Relaxed crystal structures

BeSiAsP (Cc), relaxed in HSE06:
{"group": "Cc", "cell": {"a": 7.375, "b": 7.375, "c": 6.362, "beta": 125.22}, "sites": [["Be", "4a", 0, 0.1331, 0], ["Si", "4a", 0.0137, 0.3808, 0.4999], ["As", "4a", 0.1238, 0.1161, 0.7501], ["P", "4a", 0.1396, 0.3682, 0.2498]]}

Mg2Sn2As3P (C2), relaxed in HSE06:
{"group": "C2", "cell": {"a": 13.201, "b": 6.069, "c": 6.035, "beta": 116.96}, "sites": [["Mg", "4c", 0.1208, 0, 0.8626], ["Sn", "4c", 0.1242, 0.4885, 0.3777], ["As", "2a", 0, 0.7398, 0], ["As", "4c", 0.2499, 0.7414, 0.7513], ["P", "2b", 0, 0.2517, 0.5]]}

Cd2Sn2AsP3 (C2), relaxed in HSE06:
{"group": "C2", "cell": {"a": 13.118, "b": 5.97, "c": 6.001, "beta": 117.03}, "sites": [["Cd", "4c", 0.1292, 0, 0.8698], ["Sn", "4c", 0.126, 0.5111, 0.3795], ["As", "2a", 0, 0.2587, 0], ["P", "2b", 0, 0.7485, 0.5], ["P", "4c", 0.2504, 0.259, 0.7392]]}

In4Sb3P (Pmm2), relaxed in HSE06:
{"group": "Pmm2", "cell": {"a": 4.509, "b": 9.037, "c": 6.374}, "sites": [["In", "1a", 0, 0, 0], ["In", "1b", 0, 0.5, 0.0448], ["In", "2h", 0.5, 0.2686, 0.4985], ["Sb", "1c", 0.5, 0, 0.2629], ["Sb", "2g", 0, 0.2605, 0.7615], ["P", "1d", 0.5, 0.5, 0.2605]]}

In4Sb3P (I-42m), relaxed in HSE06:
{"group": "I-42m", "cell": {"a": 6.383, "c": 12.732}, "sites": [["P", "2a", 0, 0, 0], ["Sb", "2b", 0, 0, 0.5], ["Sb", "4d", 0, 0.5, 0.25], ["In", "8i", 0.233, 0.233, 0.1189]]}

SrSn2P2 (R-3m), relaxed in HSE06:
{"group": "R-3m", "cell": {"a": 4.113, "c": 26.693}, "sites": [["Sr", "3a", 0, 0, 0], ["Sn", "6c", 0, 0, 0.2113], ["P", "6c", 0, 0, 0.4066]]}
